Relaxed surfaces of Mn5Al8 (R3m)

Miller indices refer to the conventional cell with roughly a = 12.6 Å, c = 7.7 Å. A slab's termination, or an adsorbate's site, needn't be the most stable one. Unless it was free, the lattice is the bulk crystal's, which may come from another functional.

A (10-11) slab with H added as an adsorbate (32 Al, 1 H and 20 Mn atoms, net moment 9.9 μB), relaxed in RPBE with the first 39 atoms held:
53
Lattice="7.8185 0 0 -2.637 7.4331 0 0 0 26.4848" pbc="T T F"
Al 1.362 1.923 5.86
Al 0.28 4.448 5.944
Al 4.069 1.714 5.971
Al 5.148 4.818 6.13
Al 2.701 6.513 6.123
Al 6.597 2.093 6.466
Al -0.237 6.941 6.456
Mn 2.742 3.917 6.705
Al 0.344 0.461 8.11
Mn 4.834 3.077 8.121
Mn 2.748 1.43 8.195
Mn 0.531 3.115 8.181
Mn 1.249 5.649 8.162
Mn 4.029 5.82 8.313
Al 5.183 0.539 8.502
Al -1.233 5.075 8.467
Mn 2.576 3.722 9.127
Al 6.612 2.469 9.996
Al 0.06 7.069 10.041
Mn 1.304 1.811 10.287
Al 4.77 4.408 10.318
Al 2.505 5.981 10.317
Mn 4.048 1.949 10.502
Mn 0.452 4.537 10.529
Al 4.995 7.189 10.589
Al 2.497 3.601 11.711
Al 5.564 0.739 12.274
Al -1.165 5.513 12.276
Al 2.538 1.024 12.493
Al 0.079 2.759 12.476
Al 3.994 5.695 12.581
Al 5.022 3.208 12.819
Al 1.329 5.888 12.836
Mn 0.186 0.248 13.176
Mn 6.495 1.979 14.511
Al 2.948 4.198 14.547
Mn -0.383 6.807 14.497
Mn 5.41 5.138 14.569
Mn 3.085 6.872 14.575
Mn 1.423 2.053 14.696
Al 3.979 1.342 14.854
Al 0.012 4.245 14.91
Mn 0.021 0.065 15.497
Al 1.391 6.222 16.418
Al 5.168 3.371 16.537
Mn 3.867 5.606 16.574
Mn -1.228 5.709 16.718
Mn 5.674 0.847 16.79
Al 2.223 0.744 16.895
Al -0.072 2.299 16.853
Al 2.256 3.573 17.02
H 5.028 2.043 17.789
Al 5.072 7.248 18.063

A (10-11) slab with H added as an adsorbate (32 Al, 1 H and 20 Mn atoms, net moment 9.5 μB), relaxed in RPBE with the first 39 atoms held:
53
Lattice="7.8185 0 0 -2.637 7.4331 0 0 0 26.4848" pbc="T T F"
Al 1.362 1.923 5.86
Al 0.28 4.448 5.944
Al 4.069 1.714 5.971
Al 5.148 4.818 6.13
Al 2.701 6.513 6.123
Al 6.597 2.093 6.466
Al -0.237 6.941 6.456
Mn 2.742 3.917 6.705
Al 0.344 0.461 8.11
Mn 4.834 3.077 8.121
Mn 2.748 1.43 8.195
Mn 0.531 3.115 8.181
Mn 1.249 5.649 8.162
Mn 4.029 5.82 8.313
Al 5.183 0.539 8.502
Al -1.233 5.075 8.467
Mn 2.576 3.722 9.127
Al 6.612 2.469 9.996
Al 0.06 7.069 10.041
Mn 1.304 1.811 10.287
Al 4.77 4.408 10.318
Al 2.505 5.981 10.317
Mn 4.048 1.949 10.502
Mn 0.452 4.537 10.529
Al 4.995 7.189 10.589
Al 2.497 3.601 11.711
Al 5.564 0.739 12.274
Al -1.165 5.513 12.276
Al 2.538 1.024 12.493
Al 0.079 2.759 12.476
Al 3.994 5.695 12.581
Al 5.022 3.208 12.819
Al 1.329 5.888 12.836
Mn 0.186 0.248 13.176
Mn 6.495 1.979 14.511
Al 2.948 4.198 14.547
Mn -0.383 6.807 14.497
Mn 5.41 5.138 14.569
Mn 3.085 6.872 14.575
Mn 1.418 2.06 14.72
Al 3.969 1.388 14.878
Al -0.022 4.224 14.904
Mn 0.076 0.078 15.5
Al 1.378 6.121 16.374
Al 5.218 3.421 16.498
Mn 3.861 5.621 16.604
Mn -1.239 5.714 16.704
Mn 5.702 0.77 16.775
Al 2.293 0.727 16.919
Al -0.071 2.324 16.914
Al 2.385 3.489 17.023
H 3.27 6.669 17.862
Al 5.15 7.259 18.063

A (10-11) slab with OH added as an adsorbate (32 Al, 1 H, 20 Mn and 1 O atoms, net moment 3.9 μB), relaxed in RPBE with the first 35 atoms held:
54
Lattice="7.8185 0 0 -2.637 7.4331 0 0 0 26.4848" pbc="T T F"
Al 5.131 7.278 5.895
Al 2.395 3.498 6.961
Al 2.287 0.748 7.078
Al -0.062 2.346 7.094
Mn 5.703 0.786 7.198
Mn -1.215 5.737 7.268
Mn 3.895 5.633 7.403
Al 5.232 3.423 7.5
Al 1.396 6.153 7.579
Mn 0.06 0.094 8.477
Al 4 1.376 9.119
Al -0.018 4.267 9.103
Mn 1.447 2.116 9.272
Al 2.948 4.198 9.437
Mn 5.41 5.138 9.416
Mn 3.085 6.872 9.41
Mn 6.495 1.979 9.474
Mn -0.383 6.807 9.487
Mn 0.186 0.248 10.809
Al 1.329 5.888 11.149
Al 5.022 3.208 11.166
Al 3.994 5.695 11.404
Al 2.538 1.024 11.492
Al 0.079 2.759 11.509
Al 5.564 0.739 11.711
Al -1.165 5.513 11.709
Al 2.497 3.601 12.274
Al 4.995 7.189 13.396
Mn 4.048 1.949 13.483
Mn 0.452 4.537 13.456
Mn 1.304 1.811 13.698
Al 4.77 4.408 13.667
Al 2.505 5.981 13.668
Al 0.06 7.069 13.944
Al 6.612 2.469 13.989
Mn 2.589 3.73 14.839
Al 5.072 0.487 15.486
Al -1.233 5.026 15.523
Mn 4.054 5.815 15.674
Al 0.447 0.397 15.819
Mn 2.734 1.629 15.76
Mn 4.854 3.037 15.818
Mn 0.555 3.057 15.81
Mn 1.248 5.557 15.785
Mn 2.708 3.828 17.218
Al 6.615 1.867 17.324
Al 0.032 7.102 17.278
Al 4.973 4.635 17.799
Al 2.694 6.38 17.829
Al 0.392 4.464 17.946
Al 4.105 1.827 18.01
Al 1.363 1.841 18.09
O -1.285 4.714 18.928
H -1.264 5.454 19.564

A (10-11) slab with OH added as an adsorbate (32 Al, 1 H, 20 Mn and 1 O atoms, net moment 8.2 μB), relaxed in RPBE with the first 39 atoms held:
54
Lattice="7.8185 0 0 -2.637 7.4331 0 0 0 26.4848" pbc="T T F"
Al 1.362 1.923 5.86
Al 0.28 4.448 5.944
Al 4.069 1.714 5.971
Al 5.148 4.818 6.13
Al 2.701 6.513 6.123
Al 6.597 2.093 6.466
Al -0.237 6.941 6.456
Mn 2.742 3.917 6.705
Al 0.344 0.461 8.11
Mn 4.834 3.077 8.121
Mn 2.748 1.43 8.195
Mn 0.531 3.115 8.181
Mn 1.249 5.649 8.162
Mn 4.029 5.82 8.313
Al 5.183 0.539 8.502
Al -1.233 5.075 8.467
Mn 2.576 3.722 9.127
Al 6.612 2.469 9.996
Al 0.06 7.069 10.041
Mn 1.304 1.811 10.287
Al 4.77 4.408 10.318
Al 2.505 5.981 10.317
Mn 4.048 1.949 10.502
Mn 0.452 4.537 10.529
Al 4.995 7.189 10.589
Al 2.497 3.601 11.711
Al 5.564 0.739 12.274
Al -1.165 5.513 12.276
Al 2.538 1.024 12.493
Al 0.079 2.759 12.476
Al 3.994 5.695 12.581
Al 5.022 3.208 12.819
Al 1.329 5.888 12.836
Mn 0.186 0.248 13.176
Mn 6.495 1.979 14.511
Al 2.948 4.198 14.547
Mn -0.383 6.807 14.497
Mn 5.41 5.138 14.569
Mn 3.085 6.872 14.575
Mn 1.438 2.063 14.786
Al 3.996 1.375 14.867
Al -0.008 4.203 14.902
Mn 0.042 0.096 15.53
Al 1.422 6.082 16.384
Al 5.3 3.403 16.518
Mn 3.917 5.555 16.584
Mn -1.198 5.675 16.646
Al 2.317 0.609 16.84
Mn 5.719 0.736 16.791
Al -0.073 2.336 16.989
Al 2.517 3.389 17.003
Al 5.141 7.143 18.085
O 1.134 3.109 18.294
H 0.812 3.892 18.782

A (10-11) slab (32 Al and 20 Mn atoms, net moment 3.7 μB), relaxed in RPBE with the first 35 atoms held:
52
Lattice="7.8185 0 0 -2.637 7.4331 0 0 0 26.4848" pbc="T T F"
Al 5.131 7.278 5.895
Al 2.395 3.498 6.961
Al 2.287 0.748 7.078
Al -0.062 2.346 7.094
Mn 5.703 0.786 7.198
Mn -1.215 5.737 7.268
Mn 3.895 5.633 7.403
Al 5.232 3.423 7.5
Al 1.396 6.153 7.579
Mn 0.06 0.094 8.477
Al 4 1.376 9.119
Al -0.018 4.267 9.103
Mn 1.447 2.116 9.272
Al 2.948 4.198 9.437
Mn 5.41 5.138 9.416
Mn 3.085 6.872 9.41
Mn 6.495 1.979 9.474
Mn -0.383 6.807 9.487
Mn 0.186 0.248 10.809
Al 1.329 5.888 11.149
Al 5.022 3.208 11.166
Al 3.994 5.695 11.404
Al 2.538 1.024 11.492
Al 0.079 2.759 11.509
Al 5.564 0.739 11.711
Al -1.165 5.513 11.709
Al 2.497 3.601 12.274
Al 4.995 7.189 13.396
Mn 4.048 1.949 13.483
Mn 0.452 4.537 13.456
Mn 1.304 1.811 13.698
Al 4.77 4.408 13.667
Al 2.505 5.981 13.668
Al 0.06 7.069 13.944
Al 6.612 2.469 13.989
Mn 2.593 3.711 14.843
Al 5.138 0.511 15.514
Al -1.235 5.029 15.525
Mn 4.04 5.802 15.677
Mn 2.725 1.567 15.774
Mn 4.804 3.043 15.807
Mn 0.594 3.098 15.773
Mn 1.244 5.603 15.791
Al 0.33 0.468 15.865
Mn 2.731 3.851 17.193
Al 6.614 2.179 17.428
Al -0.176 6.999 17.409
Al 5.101 4.686 17.834
Al 2.678 6.408 17.849
Al 4.102 1.753 18.01
Al 0.304 4.467 17.998
Al 1.356 1.906 18.088

A (05-51) slab (80 Al and 50 Mn atoms, net moment 37.6 μB), relaxed in r2SCAN with the first 42 atoms held:
130
Lattice="12.8947 0 0 6.4263 13.6525 0 0 0 24.5475" pbc="T T F"
Mn 6.401 3.742 10.238
Mn 4.098 2.21 10.265
Al 8.01 11.178 10.304
Al 17.697 11.166 10.289
Al 2.377 0.179 10.522
Al 10.421 0.175 10.52
Al 12.851 2.3 10.502
Mn 11.305 9.13 10.619
Mn 14.34 9.103 10.596
Mn 6.416 9.046 10.828
Al 4.111 4.894 10.994
Al 8.683 4.923 10.997
Mn 6.387 1.541 11.413
Al 10.531 11.429 11.715
Al 15.086 11.44 11.702
Mn 12.791 7.217 11.896
Al 10.395 2.477 12.137
Al 12.833 0.372 12.225
Al 2.367 2.446 12.171
Al 4.97 7.381 12.199
Al 7.738 7.415 12.25
Mn 8.656 0.413 12.415
Mn 4.16 0.461 12.429
Al 6.369 5.069 12.406
Al 11.231 5.111 12.426
Al 14.439 5.123 12.441
Mn 8.634 9.781 12.378
Mn 16.954 9.807 12.401
Mn 6.362 11.339 12.375
Al 12.825 12.783 12.413
Al 12.811 9.897 12.639
Mn 7.875 3.048 12.733
Al 10.382 7.772 12.656
Al 15.233 7.776 12.659
Mn 4.839 3.075 12.755
Mn 12.846 2.99 12.965
Al 8.644 12.52 13.134
Al 16.966 12.491 13.131
Mn 6.348 9.138 13.55
Al 8.621 5.384 13.838
Al 4.066 5.373 13.852
Mn 6.325 1.162 14.032
Mn 12.845 0.295 7.155
Al 17.139 9.932 7.617
Al 8.511 9.803 7.69
Al 4.111 0.844 7.802
Al 8.756 0.761 7.822
Mn 6.418 5.439 7.768
Al 11.52 5.833 7.797
Al 12.865 12.612 7.838
Al 12.859 3.428 7.867
Al 14.164 5.899 7.859
Al 6.418 11.311 7.89
Mn 12.935 9.779 8.034
Mn 15.153 8.289 8.098
Mn 8.662 12.573 8.138
Al 4.729 3.519 8.18
Al 8.132 3.513 8.156
Al 6.318 8.204 8.159
Mn 10.561 8.253 8.172
Mn 17.094 12.612 8.169
Al 3.992 6.188 8.327
Al 8.86 6.162 8.332
Mn 1.724 1.551 8.492
Mn 11.138 1.58 8.511
Mn 6.453 1.519 8.679
Al 10.631 10.972 8.718
Al 15.129 11.053 8.837
Mn 12.838 7.598 9.247
Al 2.203 3.906 9.469
Al 10.584 3.897 9.49
Mn 6.365 13.314 9.727
Al 16.88 8.528 10.027
Al 6.418 6.466 10.101
Al 8.816 8.444 10.052
Al 11.429 13.428 10.06
Al 14.203 13.468 10.114
Al 12.846 5.18 10.216
Al 12.832 11.133 10.241
Mn 8.681 2.167 10.271
Mn 10.629 6.509 10.314
Mn 15.094 6.482 10.272
Al 11.405 1.29 14.333
Al 1.255 1.349 14.403
Al 12.853 8.042 14.446
Al 10.374 10 14.354
Al 15.226 10.028 14.35
Mn 2.153 3.737 14.52
Mn 10.511 3.769 14.526
Mn 8.619 8.025 14.487
Mn 4.123 8.105 14.538
Al 11.145 12.716 14.521
Al 14.464 12.737 14.529
Mn 12.795 5.338 14.563
Al 6.346 12.68 14.57
Al 8.778 1.754 14.711
Al 6.359 3.741 14.72
Al 6.36 6.677 14.654
Al 3.916 1.743 14.754
Mn 17.743 10.689 14.848
Mn 7.821 10.668 14.854
Al 10.582 6.595 15.246
Mn 12.828 10.643 15.151
Al 15.06 6.528 15.301
Mn 12.731 3.067 15.734
Al 8.528 12.959 16.123
Al 17.01 12.954 16.124
Mn 6.337 8.728 16.241
Al 3.971 4.018 16.453
Mn 12.783 13.068 16.518
Mn 10.535 2.016 16.624
Al 8.679 3.836 16.577
Mn 2.196 2.021 16.678
Al 8.271 6.63 16.654
Al 4.526 6.741 16.701
Al 11.485 8.993 16.707
Al 14.233 8.982 16.709
Mn 10.539 11.414 16.695
Mn 14.962 11.427 16.694
Al 12.809 0.684 16.848
Al 6.292 2.116 16.815
Al 8.841 9.354 16.784
Al 12.818 6.766 16.936
Al 16.862 9.493 16.947
Al 6.303 11.325 16.922
Mn 14.24 4.558 16.977
Mn 11.227 4.683 17.015
Mn 6.343 4.89 16.966
Al 4.173 0.454 17.218
Al 8.511 0.533 17.163

A (10-11) slab (64 Al and 40 Mn atoms, net moment 28 μB), relaxed in r2SCAN with the first 34 atoms held:
104
Lattice="7.934 0 0 -2.6591 14.767 0 0 0 27.1225" pbc="T T F"
Mn 2.851 7.097 12.215
Mn -2.446 14.48 12.215
Al 3.97 1.617 12.524
Al -0.225 4.217 12.539
Al -1.327 9 12.524
Al 2.413 11.601 12.539
Al 6.697 1.736 12.728
Al 1.4 9.119 12.728
Al 2.729 4.547 12.761
Al 5.349 6.399 12.767
Al 5.367 11.93 12.761
Al 0.052 13.782 12.767
Al 0.343 6.689 13.043
Al 2.98 14.072 13.043
Al 1.447 1.934 13.069
Al 4.084 9.317 13.069
Al 5.212 3.845 13.561
Al -0.085 11.229 13.561
Al 7.709 0.346 14.793
Mn 3.109 2.946 14.807
Mn 6.812 5.496 14.767
Al 2.413 7.729 14.793
Mn 5.746 10.33 14.807
Mn 1.515 12.879 14.767
Mn 3.884 5.617 14.922
Mn -1.412 13.001 14.922
Al 5.212 1.419 14.974
Al -0.488 3.051 14.988
Al -0.085 8.802 14.974
Al 2.15 10.435 14.988
Al 2.729 0.376 15.189
Al 1.392 4.978 15.186
Al 5.367 7.759 15.189
Al 4.029 12.362 15.186
Al 2.567 7.435 7.088
Mn 1.5 1.854 8.317
Al 5.075 3.995 8.325
Al 2.548 4.969 8.317
Mn 4.187 9.225 8.32
Al -0.151 11.398 8.314
Mn 0.432 6.613 8.357
Al 4.887 6.696 8.355
Al 5.234 12.319 8.372
Mn 3.008 13.976 8.37
Al -0.42 14.068 8.38
Mn 6.614 1.865 8.487
Mn 1.326 9.237 8.492
Al 4.087 1.316 8.759
Al 0.025 4.05 8.765
Al -1.179 8.692 8.782
Al 2.69 11.392 8.763
Mn 5.266 14.699 9.567
Mn 2.645 7.336 9.673
Al 6.682 5.933 10.313
Al 1.36 13.29 10.331
Al 2.734 3.147 10.377
Al 5.38 10.514 10.392
Mn 4.154 5.336 10.562
Mn -1.149 12.705 10.586
Mn 2.361 0.57 10.729
Mn 5.659 0.568 10.738
Mn 0.224 2.242 10.711
Mn 1.269 5.371 10.748
Mn 5.013 7.948 10.724
Mn 2.873 9.639 10.731
Mn 3.899 12.762 10.736
Al 5.648 3.211 10.76
Mn 0.377 7.949 10.761
Al 0.355 10.58 10.755
Mn 5.271 3.714 16.156
Mn -0.013 11.134 16.17
Al 4.047 9.73 16.736
Al 1.397 2.296 16.77
Al 2.711 14.232 16.826
Al -0.004 6.865 16.919
Mn 6.818 1.664 17.011
Mn -0.328 4.328 17.149
Mn 3.05 4.3 17.128
Mn 5.394 5.965 17.145
Al 2.956 6.843 17.103
Mn 2.357 11.724 17.149
Mn 0.144 13.42 17.142
Mn 3.888 1.691 17.237
Mn 1.522 9.031 17.178
Mn -1.42 9.168 17.167
Mn 5.667 11.782 17.163
Al -2.315 14.359 17.23
Mn 5.417 3.525 18.683
Mn 0.161 10.954 18.671
Al 1.317 5.155 18.93
Al 4.839 7.985 18.85
Al 2.226 0.573 18.999
Al 4.038 12.815 18.963
Al 5.52 0.893 19.195
Al 0.029 2.625 19.185
Al 2.902 10.318 19.242
Al 1.504 13.207 19.334
Al 2.9 3.01 19.381
Al 3.934 5.528 19.414
Al 6.72 5.768 19.375
Al -0.352 8.378 19.401
Al 5.628 10.455 19.432
Al -1.275 12.948 19.467
Al 2.196 7.683 19.556

A (32-51) slab (80 Al and 50 Mn atoms, net moment 36.6 μB), relaxed in r2SCAN with the first 45 atoms held:
130
Lattice="7.934 0 0 -2.6807 19.6414 0 0 0 26.0211" pbc="T T F"
Al 2.729 3.842 11.012
Al 1.392 6.305 10.962
Mn 2.829 16.419 11.205
Al 2.391 19.071 11.323
Al -2.589 19.465 11.275
Mn 0.45 12.565 11.456
Al 4.787 12.763 11.524
Mn 6.812 5.995 11.551
Mn 3.884 6.171 11.64
Mn 5.488 8.424 11.609
Mn 2.613 14.054 11.968
Mn 4.175 1.854 12.173
Mn 1.247 2.047 12.211
Mn 0.323 15.135 12.339
Mn 4.993 15.151 12.345
Al -0.107 19.458 12.34
Al 0.052 8.256 12.483
Al 2.98 8.656 12.502
Al 2.553 11.518 12.581
Al 6.688 1.736 12.828
Al 5.349 4.21 12.827
Al -1.348 17.094 13.012
Al 0.343 4.537 13.057
Al 5.05 10.588 13.146
Al 1.379 17.317 13.089
Al 4.062 17.69 13.217
Al 0.07 10.87 13.426
Al -1.268 13.333 13.376
Mn 2.851 3.805 13.619
Al 2.413 6.457 13.737
Al 5.367 6.851 13.689
Al 4.809 0.149 13.938
Mn -2.209 19.592 13.87
Mn 4.153 13.023 13.965
Mn 2.829 15.451 14.023
Mn 1.225 13.199 14.053
Mn 2.635 1.44 14.382
Mn 1.515 8.881 14.587
Mn 6.522 9.074 14.625
Mn 0.344 2.521 14.753
Mn 5.015 2.537 14.759
Al -0.085 6.844 14.753
Al 5.327 15.284 14.897
Al 0.321 15.683 14.916
Al -0.107 18.545 14.995
Mn 5.132 19.411 7.055
Mn 6.745 7.651 7.343
Al 5.255 5.386 7.41
Mn 3.965 7.712 7.362
Mn 2.467 0.999 7.496
Mn 5.45 0.957 7.501
Al 2.799 13.447 7.639
Al -1.679 14.257 7.806
Al 5.22 16.726 7.842
Al 6.742 3.204 7.964
Al 1.397 7.352 7.969
Al 0.226 9.799 8.034
Al 3.981 3.112 8.054
Al 2.976 10.343 8.121
Al -0.085 16.341 8.164
Al 1.453 3.491 8.546
Al 2.678 16.361 8.566
Al 1.3 18.709 8.554
Mn 5.51 9.433 8.772
Al 5.069 12.104 8.757
Al 0.124 12.348 8.751
Mn 3.082 5.529 9
Al -0.443 5.673 8.983
Mn -1.206 18.569 9.043
Mn 0.146 1.286 9.073
Mn 3.842 18.678 9.201
Mn 5.288 7 9.541
Mn 4.24 14.515 9.68
Mn 1.211 14.567 9.674
Mn 2.986 8.132 9.902
Al 5.614 1.669 10.042
Mn -0.297 8.085 9.968
Al 2.596 12.422 10.006
Al 2.695 1.206 10.073
Al 5.236 4.481 10.093
Al -1.239 14.344 10.462
Al 5.35 16.833 10.484
Al 1.317 10.071 10.612
Al -0.269 3.517 10.706
Al 4.047 10.307 10.66
Al 0.284 17.131 10.661
Al -1.218 10.693 10.783
Al 4.033 8.778 15.253
Al 2.669 11.28 15.27
Al 6.609 4.458 15.517
Al 1.386 4.715 15.52
Al 5.584 11.625 15.509
Al 2.473 17.643 15.542
Al 4.068 5.105 15.595
Al 6.694 0.73 15.761
Al 5.313 17.911 15.773
Mn 0.104 10.862 16.052
Al 2.969 13.921 16.081
Mn 5.765 7.009 16.229
Al -0.348 13.536 16.208
Mn 4.224 0.468 16.443
Mn 2.849 2.865 16.358
Al 2.133 7.167 16.358
Mn 1.224 0.553 16.459
Mn -0.037 8.456 16.776
Mn -1.101 16.081 17.018
Mn 3.944 16.136 17.073
Mn 2.374 9.588 17.232
Mn 5.578 9.634 17.283
Al 0.382 3.011 17.375
Al 5.346 2.65 17.468
Al -0.06 5.826 17.539
Al 1.427 16.026 17.574
Al 0.127 18.379 17.735
Al 3.976 11.76 17.829
Al 1.426 12.086 17.921
Al 5.347 14.233 18.011
Al 2.94 18.426 17.993
Al 2.494 4.947 18.054
Al 5.288 5.233 18.097
Al 4.026 7.702 18.184
Al -1.31 11.869 18.17
Al 7.246 0.848 18.441
Al 2.593 1.456 18.423
Mn -2.409 18.039 18.397
Mn 2.809 14.122 18.665
Mn 0.192 9.835 18.757
Al 0.018 14.217 18.848
Mn 1.445 7.477 18.889
Mn 6.54 7.576 18.887

A (31-42) slab (80 Al and 50 Mn atoms, net moment 36 μB), relaxed in r2SCAN with the first 76 atoms held:
130
Lattice="7.934 0 0 2.6158 19.5882 0 0 0 29.8007" pbc="T T F"
Al 7.986 8.785 11.637
Al 5.212 3.053 11.691
Al 3.948 15.05 11.732
Al 7.709 1.981 11.871
Al 6.675 15.23 11.886
Al 2.98 9.004 11.973
Al 5.19 17.495 11.981
Mn 5.272 5.636 12.058
Mn 8.126 13.151 12.064
Al 9.359 15.528 12.142
Al 2.729 2.139 12.236
Mn 5.488 8.116 12.224
Mn 6.79 19.45 12.579
Mn 1.247 0.027 12.686
Mn 2.982 6.503 12.803
Mn 7.652 6.517 12.814
Al 2.689 12.672 12.814
Al 5.618 13.036 12.979
Al 1.392 4.446 13.1
Al 9.304 19.099 13.144
Al 5.05 10.537 13.313
Al 8.004 10.921 13.415
Mn 6.812 3.94 13.532
Mn 3.087 17.055 13.453
Al 7.425 17.213 13.589
Mn 3.884 4.071 13.68
Al 5.349 1.81 14.058
Al 5.19 15.666 14.111
Al 1.311 8.075 14.152
Al 4.038 8.254 14.306
Al 7.687 14.593 14.292
Al 0.343 2.028 14.393
Al 2.553 10.52 14.401
Mn 5.488 6.175 14.484
Mn 5.25 18.249 14.478
Mn 2.851 1.141 14.644
Al 6.721 8.553 14.563
Al 2.707 14.752 14.656
Mn 4.153 12.475 14.999
Mn 9.159 12.64 15.106
Al 7.986 5.696 15.234
Mn 2.96 19.116 15.223
Mn 7.631 19.129 15.234
Al 2.98 6.061 15.399
Al 9.304 17.059 15.52
Al 6.666 12.123 15.565
Al 2.413 3.561 15.734
Al 5.367 3.945 15.835
Mn 8.384 10.079 15.873
Al 4.787 10.238 16.009
Mn 6.79 16.553 15.953
Mn 3.863 16.684 16.1
Al 2.553 8.691 16.531
Al 5.327 14.422 16.478
Al 6.607 1.099 16.572
Al 1.4 1.279 16.726
Al 5.05 7.618 16.712
Al 7.849 3.544 16.822
Al 8.255 14.641 16.813
Mn 2.613 11.273 16.899
Mn 5.467 18.788 16.905
Al 4.084 1.577 16.983
Al 8.004 7.776 17.077
Mn 2.829 13.753 17.065
Mn 1.515 5.499 17.42
Mn 6.522 5.665 17.527
Mn 8.257 12.14 17.643
Mn 4.993 12.154 17.655
Al 7.964 18.309 17.655
Al 2.959 18.673 17.82
Al 6.666 10.083 17.94
Al 4.029 5.148 17.985
Al 2.391 16.174 18.154
Mn 5.746 3.104 18.294
Al 5.345 16.558 18.256
Mn 4.153 9.577 18.373
Al 7.863 11.849 7.103
Mn 9.351 13.911 7.853
Mn 6.565 14.01 7.851
Al 4.001 13.537 8.429
Mn 5.666 11.431 8.536
Al 2.161 11.531 8.61
Al 7.804 9.881 9.079
Al 2.777 15.806 9.264
Al 2.417 8.951 9.416
Al 5.574 15.98 9.521
Al 5.207 4.828 9.584
Mn 7.894 12.527 9.623
Al 5.292 9.121 9.788
Mn 8.109 15.099 9.798
Mn 6.793 6.923 10.103
Mn 3.941 6.986 10.259
Mn 2.298 13.456 10.45
Mn 5.664 13.452 10.429
Al 4.002 11.427 10.643
Al 1.434 6.559 10.699
Al 7.711 17.583 10.853
Mn 3.043 4.45 11.007
Al 7.509 4.559 11.01
Al 2.619 17.827 11.004
Mn 1.478 10.924 11.095
Mn 6.533 11.01 11.248
Al 2.142 3.227 18.429
Mn 9.163 9.716 18.567
Al 2.698 7.458 18.877
Al 6.647 13.735 18.99
Al 7.87 1.592 19.069
Al 2.462 0.583 19.221
Al 5.646 7.717 19.249
Mn 7.891 4.286 19.3
Mn 2.782 11.889 19.33
Al 4.126 14.222 19.267
Al 5.264 0.811 19.371
Al 9.301 14.06 19.382
Mn 8.08 6.777 19.481
Mn 2.322 5.211 19.975
Mn 5.658 5.261 20.023
Al 5.336 11.253 20.095
Al 8.158 11.693 20.16
Al 4.032 3.194 20.373
Al 7.535 9.225 20.628
Al 2.827 9.532 20.687
Mn 1.459 2.733 20.939
Mn 6.535 2.794 20.969
Al 4.019 6.875 21.319
Mn 8.047 4.965 21.745
Al 1.475 7.258 21.662
Al 6.635 7.12 21.837
Al 2.811 4.689 22.449
Al 5.465 4.722 22.586

A (21-31) slab (48 Al and 30 Mn atoms, net moment 21.9 μB), relaxed in r2SCAN with the first 33 atoms held:
78
Lattice="7.934 0 0 -0.0216 12.8429 0 0 0 27.1757" pbc="T T F"
Mn 1.247 1.057 11.125
Mn 6.812 5.06 11.218
Mn 3.884 5.216 11.339
Al 6.721 9.784 11.361
Al 6.688 0.636 11.672
Mn 5.488 7.434 11.732
Al 5.349 3.066 12.136
Al 0.343 3.344 12.424
Mn 0.45 11.53 12.36
Al 4.787 11.711 12.464
Al 0.052 7.105 12.559
Al 2.98 7.494 12.652
Mn 2.851 2.52 12.838
Mn 2.635 0.053 13.142
Al 2.553 10.29 13.268
Al 2.413 5.102 13.452
Al 5.367 5.498 13.479
Al 5.05 9.271 13.648
Mn 0.344 1.045 13.71
Mn 5.015 1.06 13.719
Al 0.07 9.495 13.976
Al 6.666 11.923 14.39
Al 7.849 5.291 14.523
Al 6.607 2.843 14.739
Mn 1.515 7.323 14.742
Mn 6.522 7.506 14.816
Al 1.4 3.048 14.857
Mn 4.153 11.508 14.91
Mn 1.225 11.664 15.03
Al 4.084 3.39 15.053
Mn 2.851 1.04 15.424
Al 4.029 7.085 15.364
Al 2.689 9.515 15.828
Al 5.244 5.208 7.119
Mn 3.947 7.479 7.433
Mn 6.727 7.378 7.46
Al 1.378 7.134 8.096
Al 0.141 9.522 8.481
Mn 3.036 5.082 8.605
Al 7.476 5.182 8.663
Al 2.954 9.732 8.679
Mn 5.482 8.914 9.147
Al 5.167 3.654 9.431
Mn 5.278 6.355 9.462
Al 5.108 11.578 9.702
Al 7.911 11.858 9.797
Al 7.691 2.769 9.922
Mn 3.049 7.442 10.068
Mn 7.608 7.441 10.091
Al 2.628 3.051 10.277
Al 1.38 5.497 10.668
Al 2.565 11.744 10.69
Mn 4.154 0.96 10.995
Al 1.332 9.251 11.028
Al 4.046 9.488 11.158
Mn 5.778 5.139 16.006
Al 5.662 9.847 16.112
Al 2.138 5.286 16.151
Al 5.339 0.546 16.41
Al 0.343 1.089 16.364
Mn 0.145 8.957 16.537
Mn 7.897 6.485 16.813
Al 7.886 3.795 17.089
Al 7.58 11.567 17.188
Al 2.751 11.916 17.196
Mn 2.336 7.513 17.308
Mn 5.652 7.576 17.344
Al 2.49 2.857 17.433
Al 5.308 3.046 17.488
Al 4.043 5.58 18.044
Al 4.029 9.425 18.308
Al 1.482 9.83 18.596
Mn 1.469 5.268 18.711
Mn 6.542 5.322 18.725
Al 6.646 9.733 18.773
Mn 0.124 7.6 19.092
Al 2.836 7.472 19.823
Al 5.482 7.519 19.964
